Relaxed crystal structures

Mn3Co3SiAs2 (P-62m), relaxed in PBE:
{"group": "P-62m", "cell": {"a": 6.051, "c": 3.562}, "sites": [["Mn", "3f", 0.4076, 0, 0], ["Co", "3g", 0.7545, 0, 0.5], ["Si", "1a", 0, 0, 0], ["As", "2d", "1/3", "2/3", 0.5]]}
